Relaxed structures: Pm-3m TbZn(111) on R-3m Sb(0001)

3 cells of TbZn(111) on 4 of Sb(0001), with [11-2] along [1-210]; the film is strained by −0.3% and −0.3% in the plane and +0.4% along its normal. The learned potential PET-MAD placed the film on the substrate, for up to three pairs of terminations. DFT then relaxed up to 6 Å on each side of the interface, with the rest of the substrate held and the rest of the film rigid, and the same atoms of each slab alone.

The interface (32 Sb, 18 Tb and 18 Zn atoms), relaxed in r2SCAN+rVV10:
68
Lattice="8.6593 0 0 -4.3296 7.4992 0 0 0 40.32" pbc="T T F"
Sb 0.001 0.005 7.299
Sb 4.33 0.005 7.299
Sb -2.164 3.755 7.299
Sb 2.166 3.755 7.299
Sb 2.168 1.255 8.801
Sb 6.497 1.255 8.801
Sb 0.003 5.004 8.801
Sb 4.332 5.004 8.801
Sb 0.005 2.503 11.12
Sb 4.335 2.503 11.12
Sb -2.16 6.253 11.12
Sb 2.17 6.253 11.12
Sb 0 0 12.61
Sb 4.33 0 12.61
Sb -2.165 3.75 12.61
Sb 2.165 3.75 12.61
Sb 2.165 1.25 14.872
Sb 6.494 1.25 14.872
Sb 0 4.999 14.872
Sb 4.33 4.999 14.872
Sb 2.163 6.257 16.344
Sb 0.019 2.52 16.443
Sb 4.295 2.513 16.415
Sb -2.218 6.274 16.427
Sb 4.719 0.015 18.686
Sb 4.423 7.028 18.691
Sb 1.981 3.827 18.777
Sb 6.134 2.511 19.028
Sb 2.209 1.14 19.556
Sb 4.224 3.874 20.944
Sb 7.532 1.299 21.23
Sb -0.647 5.423 21.185
Tb 4.579 0.88 21.729
Tb -3.367 6.582 21.715
Tb 1.23 3.203 21.775
Zn -1.982 3.611 22.933
Zn 2.245 6.019 23.196
Zn 2.235 1.062 23.577
Tb 3.902 3.643 24.074
Tb 7.834 1.134 24.206
Tb -0.614 5.901 24.215
Zn 0.991 3.465 24.999
Zn -3.507 6.233 25.026
Zn 4.966 0.964 25.09
Tb 6.59 3.558 26.228
Tb 2.262 6.038 26.185
Tb 2.232 1.071 26.323
Zn 8.025 1.033 27.219
Zn 3.669 3.557 27.175
Zn -0.606 6.113 27.209
Tb 5.143 1.064 28.206
Tb 0.814 3.564 28.206
Tb 5.143 6.064 28.206
Zn 2.26 1.065 29.239
Zn 6.589 3.565 29.239
Zn 2.26 6.064 29.239
Tb 8.031 1.061 30.233
Tb 3.701 3.56 30.233
Tb -0.629 6.06 30.233
Zn 5.146 1.06 31.402
Zn 0.817 3.56 31.402
Zn 5.146 6.06 31.402
Tb 2.26 1.061 32.338
Tb 6.59 3.561 32.338
Tb 2.26 6.06 32.338
Zn 8.032 1.062 32.985
Zn 3.703 3.562 32.985
Zn -0.627 6.062 32.985

The strained slab of Pm-3m TbZn(111) alone (18 Tb and 18 Zn atoms), relaxed in r2SCAN+rVV10:
36
Lattice="8.6593 0 0 -4.3296 7.4992 0 0 0 24" pbc="T T F"
Tb 5.175 1.091 6.639
Tb 0.856 3.589 6.639
Tb -3.473 6.104 6.638
Zn -2.016 3.629 7.539
Zn 2.316 6.127 7.544
Zn 2.315 1.129 7.555
Tb -0.611 1.073 8.62
Tb 3.73 3.575 8.619
Tb -0.602 6.064 8.62
Zn 5.16 1.063 9.605
Zn 0.84 3.56 9.604
Zn -3.494 6.067 9.603
Tb 2.277 1.061 10.645
Tb -2.052 3.562 10.643
Tb 2.278 6.061 10.644
Zn -0.605 1.066 11.633
Zn 3.723 3.564 11.632
Zn -0.606 6.066 11.633
Tb 5.166 1.064 12.651
Tb 0.837 3.564 12.651
Tb -3.493 6.064 12.651
Zn 2.283 1.065 13.684
Zn -2.047 3.565 13.684
Zn 2.283 6.064 13.684
Tb -0.606 1.061 14.678
Tb 3.724 3.56 14.678
Tb -0.606 6.06 14.678
Zn 5.169 1.06 15.846
Zn 0.84 3.56 15.846
Zn -3.49 6.06 15.846
Tb 2.283 1.061 16.782
Tb -2.047 3.561 16.782
Tb 2.283 6.06 16.782
Zn -0.604 1.062 17.43
Zn 3.726 3.562 17.43
Zn -0.604 6.062 17.43

The interface (32 Sb, 18 Tb and 18 Zn atoms), relaxed in r2SCAN+rVV10:
68
Lattice="8.6593 0 0 -4.3296 7.4992 0 0 0 40.32" pbc="T T F"
Sb 0.001 0.005 7.258
Sb 4.33 0.005 7.258
Sb -2.164 3.755 7.258
Sb 2.166 3.755 7.258
Sb 2.168 1.255 8.759
Sb 6.497 1.255 8.759
Sb 0.003 5.004 8.759
Sb 4.332 5.004 8.759
Sb 0.005 2.503 11.079
Sb 4.335 2.503 11.079
Sb -2.16 6.253 11.079
Sb 2.17 6.253 11.079
Sb 0 0 12.569
Sb 4.33 0 12.569
Sb -2.165 3.75 12.569
Sb 2.165 3.75 12.569
Sb 2.165 1.25 14.831
Sb 6.494 1.25 14.831
Sb 0 4.999 14.831
Sb 4.33 4.999 14.831
Sb -2.179 6.263 16.347
Sb 2.157 6.264 16.316
Sb -0.009 2.48 16.383
Sb 4.324 2.502 16.387
Sb -0.13 0.261 18.77
Sb 4.618 4.938 19.089
Sb 5.82 1.135 19.505
Sb 1.973 3.826 19.471
Sb 0.141 6.054 19.464
Sb -1.261 3.511 19.994
Zn 0.302 1.626 21.068
Tb -2.379 6.099 21.424
Zn 3.772 4.378 21.752
Zn 0.603 7.273 21.888
Sb 2.744 1.466 22.051
Sb 3.49 7.022 22.318
Tb 0.877 4.432 22.435
Tb 5.887 2.487 22.558
Zn 2.998 2.928 24.157
Zn -1.43 4.484 24.159
Zn 1.862 7.312 24.242
Tb 0.135 1.699 24.391
Tb -0.843 7.39 24.74
Tb 4.326 5.303 24.784
Zn 1.128 4.941 25.501
Zn 5.475 2.368 25.595
Zn -3.191 7.445 26.327
Tb 2.625 2.558 26.993
Tb -1.647 4.747 27
Tb 2.473 7.402 27.032
Zn -0.297 2.41 28.017
Zn 4.033 4.91 28.017
Zn -0.297 7.41 28.017
Tb 5.475 2.408 29.025
Tb 1.145 4.908 29.025
Tb -3.184 7.408 29.025
Zn 2.593 2.411 30.085
Zn -1.736 4.911 30.085
Zn 2.593 7.411 30.085
Tb -0.293 2.408 31.109
Tb 4.037 4.907 31.109
Tb -0.293 7.407 31.109
Zn 5.483 2.408 32.158
Zn 1.153 4.907 32.158
Zn -3.177 7.407 32.158
Tb 2.595 2.406 33.058
Tb -1.735 4.906 33.058
Tb 2.595 7.406 33.058

The strained slab of Pm-3m TbZn(111) alone (18 Tb and 18 Zn atoms), relaxed in r2SCAN+rVV10:
36
Lattice="8.6593 0 0 -4.3296 7.4992 0 0 0 24" pbc="T T F"
Zn -0.494 2.772 6.557
Zn 4.43 4.904 6.56
Zn -0.523 7.061 6.569
Tb 5.312 2.106 7.24
Tb 0.948 0.185 7.26
Tb 1.468 4.915 7.261
Zn -1.75 4.909 7.688
Zn 2.593 2.404 8.395
Zn 2.569 7.416 8.449
Tb -0.4 2.582 9.325
Tb 4.218 4.894 9.327
Tb -0.419 7.233 9.341
Zn 1.05 0.019 10.323
Zn 5.399 2.272 10.316
Zn 1.276 4.909 10.325
Tb 2.587 2.404 11.409
Tb -1.757 4.895 11.444
Tb 2.572 7.412 11.426
Zn -0.307 2.407 12.39
Zn 4.022 4.906 12.39
Zn -0.307 7.406 12.39
Tb 5.465 2.405 13.398
Tb 1.135 4.904 13.398
Tb -3.195 7.404 13.398
Zn 2.583 2.408 14.457
Zn -1.747 4.907 14.457
Zn 2.583 7.407 14.457
Tb -0.303 2.404 15.481
Tb 4.027 4.904 15.481
Tb -0.303 7.403 15.481
Zn 5.472 2.404 16.531
Zn 1.142 4.904 16.531
Zn -3.187 7.403 16.531
Tb 2.584 2.403 17.431
Tb -1.746 4.902 17.431
Tb 2.584 7.402 17.431
